Relaxed structures: P-3m1 MgBr2(0001) on P21/m HfSe3(001)

10 cells of MgBr2(0001) on 6 of HfSe3(001), with [1-100] along [1-10]; the film is strained by −0.9% and −4.2% in the plane and +2.2% along its normal. The learned potential PET-MAD placed the film on the substrate, for up to three pairs of terminations. DFT then relaxed up to 6 Å on each side of the interface, with the rest of the substrate held and the rest of the film rigid, and the same atoms of each slab alone.

The interface (60 Br, 36 Hf, 30 Mg and 108 Se atoms), relaxed in r2SCAN+rVV10:
234
Lattice="3.723 5.3766 0 -14.8921 10.7531 0 0 0 57.6" pbc="T T F"
Se -6.514 5.163 6.635
Se -2.791 5.163 6.635
Se 0.932 5.163 6.635
Se -13.96 10.54 6.635
Se -10.237 10.54 6.635
Se -6.514 10.54 6.635
Se -2.799 2.143 6.656
Se 0.925 2.143 6.656
Se -10.245 7.519 6.656
Se -6.521 7.519 6.656
Se -2.799 7.519 6.656
Se -10.245 12.896 6.656
Hf -0.933 0.96 8.256
Hf -8.38 6.336 8.256
Hf -4.657 6.336 8.256
Hf -0.933 6.336 8.256
Hf -12.103 11.713 8.256
Hf -8.38 11.713 8.256
Se -4.654 3.65 9.246
Se -0.931 3.65 9.246
Se -12.1 9.026 9.246
Se -8.377 9.026 9.246
Se -4.654 9.026 9.246
Se -12.1 14.403 9.246
Se -6.516 6.333 10.226
Se -2.793 6.333 10.226
Se 0.93 6.333 10.226
Se -13.963 11.709 10.226
Se -10.239 11.709 10.226
Se -6.516 11.709 10.226
Hf -2.792 3.645 11.213
Hf 0.931 3.645 11.213
Hf -10.238 9.022 11.213
Hf -6.515 9.022 11.213
Hf -2.792 9.022 11.213
Hf -10.238 14.398 11.213
Se -0.931 2.452 12.81
Se -4.654 4.816 12.843
Se -0.931 4.816 12.843
Se 2.792 4.816 12.843
Se -8.377 7.828 12.81
Se -4.654 7.828 12.81
Se -0.931 7.828 12.81
Se -12.1 10.193 12.843
Se -8.377 10.193 12.843
Se -4.654 10.193 12.843
Se -12.1 13.205 12.81
Se -8.377 13.205 12.81
Se -2.792 3.378 16.085
Se 0.931 3.378 16.085
Se -6.515 6.39 16.053
Se -2.792 6.39 16.053
Se 0.931 6.39 16.053
Se -10.238 8.754 16.085
Se -6.515 8.754 16.085
Se -2.792 8.754 16.085
Se -13.961 11.767 16.053
Se -10.238 11.767 16.053
Se -6.515 11.767 16.053
Se -10.238 14.131 16.085
Hf -0.931 2.184 17.683
Hf -8.377 7.561 17.683
Hf -4.654 7.561 17.683
Hf -0.931 7.561 17.683
Hf -12.1 12.937 17.683
Hf -8.377 12.937 17.683
Se -4.654 4.875 18.662
Se -0.931 4.875 18.662
Se 2.792 4.875 18.662
Se -12.1 10.252 18.662
Se -8.377 10.252 18.662
Se -4.654 10.252 18.662
Se -2.792 2.185 19.649
Se 0.931 2.185 19.649
Se -10.238 7.561 19.649
Se -6.515 7.561 19.649
Se -2.792 7.561 19.649
Se -10.238 12.938 19.649
Hf -6.515 4.876 20.628
Hf -2.792 4.876 20.628
Hf 0.931 4.876 20.628
Hf -13.961 10.253 20.628
Hf -10.238 10.253 20.628
Hf -6.515 10.253 20.628
Se -4.654 3.683 22.226
Se -0.931 3.683 22.226
Se -12.1 9.059 22.226
Se -8.377 9.059 22.226
Se -4.654 9.059 22.226
Se -12.1 14.436 22.226
Se -4.654 6.047 22.258
Se -0.931 6.047 22.258
Se 2.792 6.047 22.258
Se -12.1 11.423 22.258
Se -8.377 11.423 22.258
Se -4.654 11.423 22.258
Se -2.792 2.244 25.468
Se 0.931 2.244 25.468
Se -2.792 4.609 25.501
Se 0.931 4.609 25.501
Se -10.238 7.621 25.468
Se -6.515 7.621 25.468
Se -2.792 7.621 25.468
Se -10.238 9.985 25.501
Se -6.515 9.985 25.501
Se -2.792 9.985 25.501
Se -10.238 12.998 25.468
Se -10.238 15.362 25.501
Hf -4.654 3.415 27.098
Hf -0.931 3.415 27.098
Hf -12.1 8.792 27.098
Hf -8.377 8.792 27.098
Hf -4.654 8.792 27.098
Hf -12.1 14.168 27.098
Se -0.93 0.727 28.073
Se -8.375 6.107 28.075
Se -4.65 6.105 28.076
Se -0.933 6.104 28.074
Se -12.101 11.482 28.078
Se -8.378 11.479 28.077
Se -2.792 3.415 29.065
Se 0.931 3.413 29.066
Se -10.236 8.791 29.067
Se -6.516 8.792 29.067
Se -2.789 8.791 29.065
Se -10.242 14.167 29.066
Hf -6.509 6.109 30.041
Hf -2.789 6.102 30.046
Hf 0.929 6.1 30.036
Hf -13.966 11.484 30.043
Hf -10.241 11.478 30.045
Hf -6.514 11.479 30.04
Se -0.946 1.907 31.647
Se -12.112 10.29 31.636
Se -4.641 10.287 31.62
Se -8.378 12.666 31.633
Se -4.658 4.923 31.662
Se -0.927 4.922 31.657
Se 2.788 4.925 31.656
Se -8.375 7.269 31.674
Se -4.641 7.282 31.664
Se -0.918 7.28 31.652
Se -8.374 10.308 31.679
Se -12.101 12.648 31.683
Br 0.405 2.108 35.126
Br -2.635 4.263 35.075
Br 0.751 5.876 35.08
Br -2.288 8.042 35.109
Br -5.642 6.426 35.173
Br -5.257 10.194 35.231
Br -11.507 10.721 35.242
Br -11.128 14.473 35.177
Br -8.58 8.582 35.263
Br -8.179 12.335 35.276
Mg -1.752 2.298 36.615
Mg -4.745 4.437 36.648
Mg -1.389 6.055 36.605
Mg 1.608 3.916 36.655
Mg -4.373 8.201 36.708
Mg -13.657 10.907 36.718
Mg -7.722 6.591 36.766
Mg -10.682 8.752 36.809
Mg -7.342 10.357 36.807
Mg -10.309 12.521 36.777
Br -0.534 4.092 38.158
Br 2.808 5.719 38.197
Br -3.487 6.209 38.187
Br -0.151 7.834 38.155
Br -3.11 9.97 38.244
Br -6.461 8.364 38.297
Br -9.461 10.549 38.336
Br -6.096 12.145 38.332
Br -12.458 12.718 38.255
Br -9.1 14.327 38.304
Br 0.306 2.105 41.551
Br -2.672 4.255 41.551
Br 0.679 5.868 41.551
Br -5.65 6.406 41.551
Br -2.3 8.019 41.551
Br -8.629 8.556 41.551
Br -5.278 10.169 41.551
Br -11.607 10.707 41.551
Br -8.257 12.32 41.551
Br -11.235 14.471 41.551
Mg -1.812 2.281 43.083
Mg 1.539 3.894 43.083
Mg -4.79 4.432 43.083
Mg -1.44 6.045 43.083
Mg -7.769 6.582 43.083
Mg -4.418 8.195 43.083
Mg -10.747 8.733 43.083
Mg -7.396 10.346 43.083
Mg -13.726 10.883 43.083
Mg -10.375 12.496 43.083
Br -0.579 4.072 44.614
Br 2.772 5.685 44.614
Br -3.557 6.223 44.614
Br -0.207 7.835 44.614
Br -6.536 8.373 44.614
Br -3.185 9.986 44.614
Br -9.514 10.524 44.614
Br -6.163 12.137 44.614
Br -12.492 12.674 44.614
Br -9.142 14.287 44.614
Br 0.276 2.101 47.923
Br -2.703 4.252 47.923
Br 0.648 5.865 47.923
Br -5.681 6.402 47.923
Br -2.33 8.015 47.923
Br -8.659 8.553 47.923
Br -5.309 10.166 47.923
Br -11.638 10.703 47.923
Br -8.287 12.316 47.923
Br -11.266 14.467 47.923
Mg -1.842 2.277 49.456
Mg 1.509 3.89 49.456
Mg -4.82 4.428 49.456
Mg -1.469 6.041 49.456
Mg -7.799 6.578 49.456
Mg -4.448 8.191 49.456
Mg -10.777 8.729 49.456
Mg -7.426 10.342 49.456
Mg -13.756 10.88 49.456
Mg -10.405 12.493 49.456
Br -0.614 4.067 50.996
Br 2.737 5.68 50.996
Br -3.592 6.217 50.996
Br -0.241 7.83 50.996
Br -6.571 8.368 50.996
Br -3.22 9.981 50.996
Br -9.549 10.518 50.996
Br -6.198 12.132 50.996
Br -12.527 12.669 50.996
Br -9.177 14.282 50.996

The strained slab of P-3m1 MgBr2(0001) alone (60 Br and 30 Mg atoms), relaxed in r2SCAN+rVV10:
90
Lattice="3.723 5.3766 0 -14.8921 10.7531 0 0 0 30.24" pbc="T T F"
Br 0.344 2.115 7.213
Br -2.632 4.266 7.214
Br 0.716 5.879 7.214
Br -5.611 6.418 7.213
Br -2.261 8.029 7.213
Br -8.588 8.568 7.214
Br -5.238 10.182 7.213
Br -11.569 10.716 7.213
Br -8.218 12.33 7.215
Br -11.199 14.479 7.215
Mg -1.778 2.294 8.753
Mg 1.572 3.906 8.752
Mg -4.755 4.445 8.752
Mg -1.406 6.058 8.752
Mg -7.732 6.596 8.753
Mg -4.382 8.209 8.752
Mg -10.711 8.745 8.752
Mg -7.359 10.359 8.753
Mg -13.692 10.896 8.752
Mg -10.341 12.508 8.751
Br -0.547 4.082 10.285
Br 2.805 5.693 10.285
Br -3.525 6.232 10.286
Br -0.173 7.845 10.286
Br -6.5 8.383 10.285
Br -3.15 9.995 10.285
Br -9.479 10.532 10.285
Br -6.127 12.146 10.285
Br -12.459 12.683 10.283
Br -9.109 14.295 10.283
Br 0.289 2.103 13.582
Br -2.689 4.254 13.582
Br 0.662 5.867 13.582
Br -5.668 6.405 13.582
Br -2.317 8.018 13.582
Br -8.646 8.555 13.582
Br -5.295 10.168 13.582
Br -11.625 10.706 13.582
Br -8.274 12.319 13.582
Br -11.252 14.47 13.582
Mg -1.829 2.28 15.114
Mg 1.522 3.893 15.114
Mg -4.807 4.43 15.114
Mg -1.457 6.043 15.114
Mg -7.786 6.581 15.114
Mg -4.435 8.194 15.114
Mg -10.764 8.732 15.114
Mg -7.414 10.345 15.114
Mg -13.743 10.882 15.114
Mg -10.392 12.495 15.114
Br -0.596 4.071 16.646
Br 2.755 5.684 16.646
Br -3.574 6.221 16.646
Br -0.224 7.834 16.646
Br -6.553 8.372 16.646
Br -3.202 9.985 16.646
Br -9.531 10.523 16.646
Br -6.18 12.136 16.646
Br -12.51 12.673 16.646
Br -9.159 14.286 16.646
Br 0.259 2.1 19.954
Br -2.72 4.25 19.954
Br 0.631 5.863 19.954
Br -5.698 6.401 19.954
Br -2.348 8.014 19.954
Br -8.677 8.552 19.954
Br -5.326 10.165 19.954
Br -11.655 10.702 19.954
Br -8.304 12.315 19.954
Br -11.283 14.466 19.954
Mg -1.859 2.276 21.487
Mg 1.492 3.889 21.487
Mg -4.838 4.427 21.487
Mg -1.487 6.04 21.487
Mg -7.816 6.577 21.487
Mg -4.465 8.19 21.487
Mg -10.794 8.728 21.487
Mg -7.444 10.341 21.487
Mg -13.773 10.879 21.487
Mg -10.422 12.492 21.487
Br -0.631 4.065 23.027
Br 2.72 5.678 23.027
Br -3.609 6.216 23.027
Br -0.259 7.829 23.027
Br -6.588 8.367 23.027
Br -3.237 9.98 23.027
Br -9.566 10.517 23.027
Br -6.216 12.13 23.027
Br -12.545 12.668 23.027
Br -9.194 14.281 23.027
